Relaxed crystal structures

Fe3NbO6 (Cc), relaxed in r2SCAN:
{"group": "Cc", "cell": {"a": 13.673, "b": 9.651, "c": 9.673, "beta": 134.96}, "sites": [["Fe", "4a", 0, 0.0068, 0], ["Fe", "4a", 0.0289, 0.4765, 0.9671], ["Fe", "4a", 0.2137, 0.2198, 0.6938], ["Fe", "4a", 0.2506, 0.4594, 0.9638], ["Fe", "4a", 0.2619, 0.0322, 0.4435], ["Fe", "4a", 0.2717, 0.279, 0.2544], ["Nb", "4a", 0.4879, 0.2446, 0.1964], ["Nb", "4a", 0.4938, 0.246, 0.7204], ["O", "4a", 0.0625, 0.1252, 0.4229], ["O", "4a", 0.088, 0.3764, 0.6529], ["O", "4a", 0.1085, 0.403, 0.3884], ["O", "4a", 0.1253, 0.1099, 0.7604], ["O", "4a", 0.1323, 0.1681, 0.2165], ["O", "4a", 0.14, 0.324, 0.9786], ["O", "4a", 0.3346, 0.1805, 0.66], ["O", "4a", 0.3595, 0.3249, 0.9362], ["O", "4a", 0.3623, 0.3957, 0.4921], ["O", "4a", 0.3805, 0.0951, 0.1598], ["O", "4a", 0.4114, 0.1321, 0.4717], ["O", "4a", 0.4146, 0.3716, 0.2668]]}

Mn3NbO6 (C2/c), relaxed in r2SCAN:
{"group": "C2/c", "cell": {"a": 13.598, "b": 9.715, "c": 9.7, "beta": 134.06}, "sites": [["Mn", "4e", 0, 0.2158, 0.25], ["Mn", "4e", 0, 0.7198, 0.25], ["Mn", "8f", 0.2164, 0.2497, 0.7107], ["Mn", "8f", 0.2475, 0.4988, 0.0319], ["Nb", "4a", 0, 0, 0], ["Nb", "4b", 0, 0.5, 0], ["O", "8f", 0.0759, 0.1449, 0.7061], ["O", "8f", 0.0846, 0.3596, 0.4584], ["O", "8f", 0.1156, 0.4141, 0.7646], ["O", "8f", 0.1315, 0.0788, 0.4948], ["O", "8f", 0.1384, 0.1251, 0.2191], ["O", "8f", 0.1446, 0.3741, 0.073]]}

Nb2V4O9 (P3c1), relaxed in r2SCAN:
{"group": "P3c1", "cell": {"a": 5.128, "c": 14.259}, "sites": [["V", "2a", 0, 0, 0.9901], ["V", "2b", "1/3", "2/3", 0.989], ["V", "2c", "2/3", "1/3", 0.0153], ["V", "2a", 0, 0, 0.1747], ["Nb", "2b", "1/3", "2/3", 0.1796], ["Nb", "2c", "2/3", "1/3", 0.3311], ["O", "6d", 0.3084, 0.9723, 0.085], ["O", "6d", 0.6571, 0.006, 0.2504], ["O", "6d", 0.3554, 0.0218, 0.4199]]}

Nb2V4O9 (P1), relaxed in r2SCAN:
{"group": "P1", "cell": {"a": 5.1, "b": 5.106, "c": 7.314, "alpha": 83.35, "beta": 103.41, "gamma": 119.86}, "sites": [["V", "1a", 0.996, 0, 0.989], ["V", "1a", 0.3351, 0.6778, 0.9894], ["V", "1a", 0.6522, 0.3407, 0.0091], ["V", "1a", 0.1114, 0.0089, 0.3524], ["Nb", "1a", 0.4461, 0.6691, 0.3669], ["Nb", "1a", 0.884, 0.3361, 0.6752], ["O", "1a", 0.369, 0.9843, 0.1735], ["O", "1a", 0.0716, 0.3424, 0.1673], ["O", "1a", 0.7196, 0.6946, 0.1734], ["O", "1a", 0.8172, 0.0119, 0.5034], ["O", "1a", 0.1514, 0.6555, 0.5014], ["O", "1a", 0.5134, 0.3474, 0.5029], ["O", "1a", 0.6186, 0.0175, 0.8411], ["O", "1a", 0.2715, 0.3392, 0.8344], ["O", "1a", 0.943, 0.6606, 0.8396]]}

Nb2V4O9 (P-3c1), relaxed in r2SCAN:
{"group": "P-3c1", "cell": {"a": 5.075, "c": 14.543}, "sites": [["Nb", "4c", 0, 0, 0.3512], ["V", "4d", "1/3", "2/3", 0.007], ["V", "4d", "1/3", "2/3", 0.3215], ["O", "6f", 0.3044, 0, 0.25], ["O", "12g", 0.3442, 0.3269, 0.0841]]}

Nb2V4O9 (P31), relaxed in r2SCAN:
{"group": "P3_1", "cell": {"a": 5.106, "c": 21.351}, "sites": [["V", "3a", 0.8949, 0.1063, 0.9963], ["V", "3a", 0.2338, 0.7839, 0.9963], ["V", "3a", 0.544, 0.4466, 0.0029], ["V", "3a", 0.8886, 0.1143, 0.1173], ["Nb", "3a", 0.2202, 0.7759, 0.1222], ["Nb", "3a", 0.5563, 0.4437, 0.225], ["O", "3a", 0.2054, 0.0898, 0.0577], ["O", "3a", 0.9109, 0.4488, 0.0557], ["O", "3a", 0.5563, 0.7998, 0.0577], ["O", "3a", 0.5454, 0.121, 0.1674], ["O", "3a", 0.8802, 0.7617, 0.1673], ["O", "3a", 0.2389, 0.4536, 0.1676], ["O", "3a", 0.567, 0.1235, 0.9469], ["O", "3a", 0.2214, 0.4453, 0.9447], ["O", "3a", 0.8917, 0.7673, 0.9464]]}

Nb2V4O9 (Cc), relaxed in r2SCAN:
{"group": "Cc", "cell": {"a": 5.099, "b": 8.858, "c": 14.63, "beta": 103.43}, "sites": [["V", "4a", 0.9958, 0.8312, 0.9947], ["V", "4a", 0.996, 0.1699, 0.9945], ["V", "4a", 0.4816, 0.001, 0.0046], ["V", "4a", 0.1067, 0.8351, 0.1761], ["Nb", "4a", 0.1118, 0.1659, 0.1835], ["Nb", "4a", 0.7153, 0, 0.3376], ["O", "4a", 0.8767, 0.3226, 0.0868], ["O", "4a", 0.9001, 0.0023, 0.0837], ["O", "4a", 0.372, 0.1779, 0.0867], ["O", "4a", 0.8106, 0.8371, 0.2515], ["O", "4a", 0.8235, 0.1587, 0.251], ["O", "4a", 0.339, 0.0046, 0.2513], ["O", "4a", 0.6104, 0.8396, 0.9205], ["O", "4a", 0.1015, 0.0009, 0.9171], ["O", "4a", 0.6111, 0.1611, 0.9198]]}

Nb2V4O9 (Cc), relaxed in HSE06:
{"group": "Cc", "cell": {"a": 5.135, "b": 8.918, "c": 14.603, "beta": 103.5}, "sites": [["V", "4a", 0.9969, 0.8309, 0.9943], ["V", "4a", 0.9958, 0.1725, 0.993], ["V", "4a", 0.4824, 0.0012, 0.0061], ["V", "4a", 0.1078, 0.8352, 0.1768], ["Nb", "4a", 0.1112, 0.1659, 0.1824], ["Nb", "4a", 0.7152, -0.0001, 0.3367], ["O", "4a", 0.8779, 0.3193, 0.0876], ["O", "4a", 0.9083, 0.0058, 0.0845], ["O", "4a", 0.3657, 0.1798, 0.0874], ["O", "4a", 0.7992, 0.8357, 0.2499], ["O", "4a", 0.8299, 0.1544, 0.2497], ["O", "4a", 0.341, 0.0109, 0.2496], ["O", "4a", 0.6122, 0.8456, 0.9172], ["O", "4a", 0.0894, 0.0021, 0.9137], ["O", "4a", 0.6104, 0.1552, 0.9167]]}

Nb2V5O10 (P-1), relaxed in r2SCAN:
{"group": "P-1", "cell": {"a": 5.226, "b": 5.938, "c": 6.685, "alpha": 101.71, "beta": 80.94, "gamma": 73.84}, "sites": [["Nb", "2i", 0.4079, 0.696, 0.2362], ["V", "2i", 0.1857, 0.111, 0.6164], ["V", "2i", 0.6022, 0.8055, 0.7884], ["V", "1c", 0, 0.5, 0], ["O", "2i", 0.6714, 0.3609, 0.0814], ["O", "2i", 0.1214, 0.0311, 0.3136], ["O", "2i", 0.4972, 0.7659, 0.5086], ["O", "2i", 0.8834, 0.4538, 0.7176], ["O", "2i", 0.3141, 0.1618, 0.9079]]}

Mg5Nb2O10 (P-1), no spin, relaxed in r2SCAN:
{"group": "P-1", "cell": {"a": 5.321, "b": 6.027, "c": 6.59, "alpha": 101.24, "beta": 81.76, "gamma": 73.52}, "sites": [["Nb", "2i", 0.4144, 0.6805, 0.2435], ["Mg", "2i", 0.1788, 0.0961, 0.6205], ["Mg", "2i", 0.6219, 0.8079, 0.7978], ["Mg", "1c", 0, 0.5, 0], ["O", "2i", 0.6632, 0.369, 0.0937], ["O", "2i", 0.1474, 0.0053, 0.308], ["O", "2i", 0.51, 0.7671, 0.5062], ["O", "2i", 0.8802, 0.4432, 0.7246], ["O", "2i", 0.324, 0.1701, 0.8933]]}
